Relaxed surfaces of MnGa4 (Im-3m)

Miller indices refer to the conventional cell with roughly a = 5.5 Å. A slab's termination, or an adsorbate's site, needn't be the most stable one. Unless it was free, the lattice is the bulk crystal's, which may come from another functional.

A (110) slab (24 Ga and 6 Mn atoms, net moment 2.3 μB), relaxed in r2SCAN:
30
Lattice="5.5687 0 0 0 7.8754 0 0 0 26.0931" pbc="T T F"
Ga 1.218 3.938 7.259
Ga 4.351 3.938 7.259
Ga 1.426 1.906 9.009
Ga 4.142 1.906 9.009
Mn 2.784 3.938 9.04
Ga 1.426 5.969 9.009
Ga 4.142 5.969 9.009
Mn 0 0 9.174
Ga 1.389 3.938 11.03
Ga 4.18 3.938 11.03
Ga 1.408 0 11.095
Ga 4.16 0 11.095
Mn 2.784 0 13.047
Ga 1.398 1.975 13.047
Ga 4.171 1.975 13.047
Mn 0 3.938 13.047
Ga 1.398 5.9 13.047
Ga 4.171 5.9 13.047
Ga 1.408 0 14.998
Ga 4.16 0 14.998
Ga 1.389 3.938 15.063
Ga 4.18 3.938 15.063
Mn 0 0 16.919
Ga 1.426 1.906 17.084
Ga 4.142 1.906 17.084
Mn 2.784 3.938 17.053
Ga 1.426 5.969 17.084
Ga 4.142 5.969 17.084
Ga 1.218 3.938 18.834
Ga 4.351 3.938 18.834

A (110) slab (24 Ga and 6 Mn atoms), relaxed in r2SCAN with the first 10 atoms held:
30
Lattice="5.5687 0 0 0 7.8754 0 0 0 24.1242" pbc="T T F"
Mn 2.784 0 11.078
Ga 1.392 1.969 11.078
Ga 4.177 1.969 11.078
Mn 0 3.938 11.078
Ga 1.392 5.907 11.078
Ga 4.177 5.907 11.078
Ga 1.392 0 13.047
Ga 4.177 0 13.047
Ga 1.392 3.938 13.047
Ga 4.177 3.938 13.047
Ga 1.392 1.969 6.993
Ga 4.177 1.969 6.993
Ga 1.392 5.907 6.993
Ga 4.177 5.907 6.993
Mn 0 0 7.112
Mn 2.784 3.938 7.112
Ga 1.428 0 9.067
Ga 4.141 0 9.067
Ga 1.356 3.938 9.067
Ga 4.213 3.938 9.067
Mn 0 0 15.046
Ga 1.392 1.969 15.001
Ga 4.177 1.969 15.001
Mn 2.784 3.938 15.046
Ga 1.392 5.907 15.001
Ga 4.177 5.907 15.001
Ga 1.517 0 16.946
Ga 4.051 0 16.946
Ga 1.267 3.938 16.946
Ga 4.302 3.938 16.946

A (211) slab (40 Ga and 10 Mn atoms), relaxed in r2SCAN with the first 20 atoms held:
50
Lattice="7.8754 0 0 0 9.6453 0 0 0 24.5104" pbc="T T F"
Ga 1.969 4.019 10.55
Ga 5.907 4.019 10.55
Ga 1.969 8.842 10.55
Ga 5.907 8.842 10.55
Mn 3.938 0 11.687
Ga 0 2.411 11.687
Ga 3.938 2.411 11.687
Mn 3.938 4.823 11.687
Ga 0 7.234 11.687
Ga 3.938 7.234 11.687
Ga 1.969 0.804 12.824
Ga 5.907 0.804 12.824
Ga 1.969 5.626 12.824
Ga 5.907 5.626 12.824
Mn 0 1.608 13.96
Ga 0 4.019 13.96
Ga 3.938 4.019 13.96
Mn 0 6.43 13.96
Ga 0 8.842 13.96
Ga 3.938 8.842 13.96
Ga 4.126 3.838 6.778
Ga 3.749 8.66 6.778
Mn 4.232 1.374 7.07
Mn 3.643 6.197 7.07
Ga 1.681 4.724 7.761
Ga 6.195 9.546 7.76
Ga 2.094 2.224 8.084
Ga 6.113 2.602 8.075
Ga 5.781 7.046 8.085
Ga 1.762 7.425 8.075
Ga 0.196 0.894 9.329
Ga 7.679 5.717 9.329
Ga 3.966 0.75 9.411
Mn 0.108 3.309 9.36
Ga 3.91 5.573 9.411
Mn 7.768 8.131 9.36
Ga 1.952 2.336 15.189
Ga 5.926 2.331 15.198
Ga 1.949 7.157 15.196
Ga 5.923 7.155 15.191
Mn 3.938 3.287 16.184
Mn 3.937 8.11 16.184
Ga 0.002 0.689 16.283
Ga 3.935 0.901 16.31
Ga 0.005 5.512 16.283
Ga 3.937 5.724 16.309
Ga 1.963 4.264 17.084
Ga 5.919 4.267 17.073
Ga 1.959 9.084 17.082
Ga 5.914 9.092 17.077

A (321) slab (56 Ga and 14 Mn atoms, net moment 3 μB), relaxed in r2SCAN:
70
Lattice="9.6453 0 0 3.2151 12.0298 0 0 0 24.6981" pbc="T T F"
Ga 5.238 6.818 7.282
Ga 6.796 8.8 7.42
Ga 10.163 6.722 7.467
Mn 7.743 6.585 7.785
Mn 2.882 7.139 7.8
Ga 3.626 0.95 8.101
Ga 6.191 4.565 8.071
Ga 8.905 4.457 8.327
Ga 3.619 4.847 8.429
Ga 5.888 10.773 8.488
Ga 11.193 8.984 8.799
Ga 7.114 2.465 9.079
Ga 8.704 8.452 9.218
Ga 4.259 8.634 9.2
Ga 2.241 2.774 9.312
Mn 4.679 2.754 9.314
Mn 9.514 2.416 9.446
Ga 8.117 0.157 9.457
Ga 1.058 0.38 9.944
Ga 5.529 0.487 9.92
Ga 7.289 6.308 10.13
Ga 2.27 6.434 10.086
Ga 7.412 10.333 10.721
Mn 9.828 10.33 10.692
Mn 5.029 10.294 10.819
Ga 5.583 4.311 10.892
Ga 10.269 4.275 10.871
Ga 12.274 10.238 10.955
Ga 5.742 8.137 11.51
Ga 3.941 2.178 11.601
Ga 10.486 8.169 11.631
Ga 8.635 2.194 11.654
Ga 2.459 0.011 12.326
Mn 1.608 6.015 12.349
Ga 4.014 6.035 12.27
Mn 6.43 6.015 12.349
Ga 8.846 5.995 12.429
Ga 10.402 12.019 12.372
Ga 4.226 9.836 13.044
Ga 2.374 3.86 13.067
Ga 8.92 9.852 13.097
Ga 7.119 3.893 13.188
Ga 0.587 1.792 13.743
Ga 7.278 7.718 13.806
Ga 2.591 7.755 13.827
Mn 7.831 1.735 13.879
Mn 3.032 1.7 14.006
Ga 5.448 1.697 13.977
Ga 10.591 5.596 14.612
Ga 5.571 5.722 14.568
Ga 7.331 11.543 14.778
Ga 11.802 11.65 14.755
Ga 4.743 11.872 15.241
Mn 3.347 9.613 15.252
Mn 8.181 9.276 15.384
Ga 10.62 9.255 15.386
Ga 8.602 3.396 15.498
Ga 4.156 3.577 15.48
Ga 5.746 9.565 15.62
Ga 1.667 3.046 15.899
Ga 6.972 1.257 16.21
Ga 9.241 7.183 16.269
Ga 3.955 7.573 16.371
Ga 6.67 7.464 16.628
Ga 9.234 11.08 16.597
Mn 9.979 4.891 16.898
Mn 5.117 5.445 16.913
Ga 2.697 5.308 17.231
Ga 6.065 3.23 17.278
Ga 7.622 5.212 17.416

A (100) slab (16 Ga and 4 Mn atoms), relaxed in r2SCAN:
20
Lattice="5.5687 0 0 0 5.5687 0 0 0 25.4175" pbc="T T F"
Ga 2.506 1.22 7.244
Ga 2.506 4.349 7.244
Mn 2.506 2.784 8.83
Ga 1.065 1.38 9.901
Ga 3.947 1.381 9.901
Ga 1.065 4.188 9.901
Ga 3.947 4.188 9.901
Mn 5.291 0 11.351
Ga 1.115 1.392 12.708
Ga 3.899 1.392 12.709
Ga 1.115 4.177 12.708
Ga 3.899 4.176 12.709
Mn 2.507 2.784 14.066
Ga 1.163 1.404 15.516
Ga 3.85 1.404 15.516
Ga 1.163 4.165 15.516
Ga 3.85 4.165 15.516
Mn 5.291 0 16.586
Ga 5.29 1.564 18.173
Ga 5.29 4.004 18.173

A (411) slab (64 Ga and 16 Mn atoms), relaxed in r2SCAN:
80
Lattice="7.8754 0 0 0 16.7062 0 0 0 24.7805" pbc="T T F"
Mn 3.935 9.413 7.506
Ga 3.935 2.413 7.745
Ga 1.425 2.74 7.701
Ga 6.445 2.74 7.701
Ga 2.287 11.343 7.708
Ga 5.583 11.343 7.708
Ga 7.873 10.724 7.933
Mn 7.873 4.632 8.355
Mn 3.935 12.961 8.427
Ga 1.898 0.342 8.533
Ga 5.972 0.342 8.534
Ga 1.832 8.746 8.527
Ga 6.039 8.746 8.527
Ga 3.935 15.348 8.942
Ga 7.873 6.94 9.135
Ga 3.935 7.256 9.126
Ga 7.873 15.504 9.109
Ga 2.049 5.144 9.56
Ga 5.821 5.144 9.56
Ga 1.899 13.52 9.638
Ga 5.972 13.52 9.638
Mn 3.935 0.916 9.826
Mn 7.873 9.248 9.961
Ga 7.873 3.195 10.354
Ga 3.935 3.281 10.353
Ga 3.935 11.506 10.391
Ga 7.873 11.599 10.533
Mn 3.935 5.641 10.992
Ga 1.955 1.381 11.06
Ga 5.915 1.381 11.06
Ga 1.989 9.704 11.143
Ga 5.881 9.704 11.143
Mn 7.873 13.943 11.068
Ga 3.935 16.13 11.683
Ga 3.935 7.889 11.807
Ga 7.873 16.243 11.751
Ga 7.873 7.839 11.858
Mn 7.873 1.855 12.366
Ga 1.967 6.029 12.401
Ga 5.904 6.029 12.401
Mn 3.935 10.202 12.435
Ga 1.966 14.382 12.401
Ga 5.904 14.382 12.401
Ga 3.935 4.218 12.943
Ga 7.873 4.168 12.995
Ga 3.935 12.521 13.051
Ga 7.873 12.634 13.119
Ga 1.944 2.353 13.658
Ga 5.927 2.353 13.658
Ga 1.978 10.676 13.742
Ga 5.893 10.676 13.742
Mn 3.935 14.821 13.733
Mn 7.873 6.416 13.81
Ga 3.936 0.459 14.27
Ga 7.873 0.553 14.411
Ga 7.873 8.777 14.448
Ga 3.935 8.861 14.447
Mn 3.935 2.81 14.84
Mn 7.873 11.142 14.975
Ga 1.883 6.915 15.241
Ga 5.987 6.915 15.242
Ga 2.035 15.245 15.164
Ga 5.836 15.245 15.165
Ga 7.873 4.803 15.676
Ga 3.935 5.118 15.667
Ga 3.935 13.26 15.692
Ga 7.873 13.417 15.858
Ga 2.099 3.311 16.272
Ga 5.771 3.312 16.272
Ga 2.034 11.718 16.268
Ga 5.836 11.718 16.268
Mn 3.935 7.426 16.447
Mn 7.873 15.804 16.376
Ga 3.935 1.34 16.871
Ga 1.646 0.714 17.097
Ga 6.224 0.714 17.093
Ga 2.508 9.32 17.099
Ga 5.363 9.319 17.098
Ga 7.873 9.645 17.057
Mn 7.873 2.644 17.299
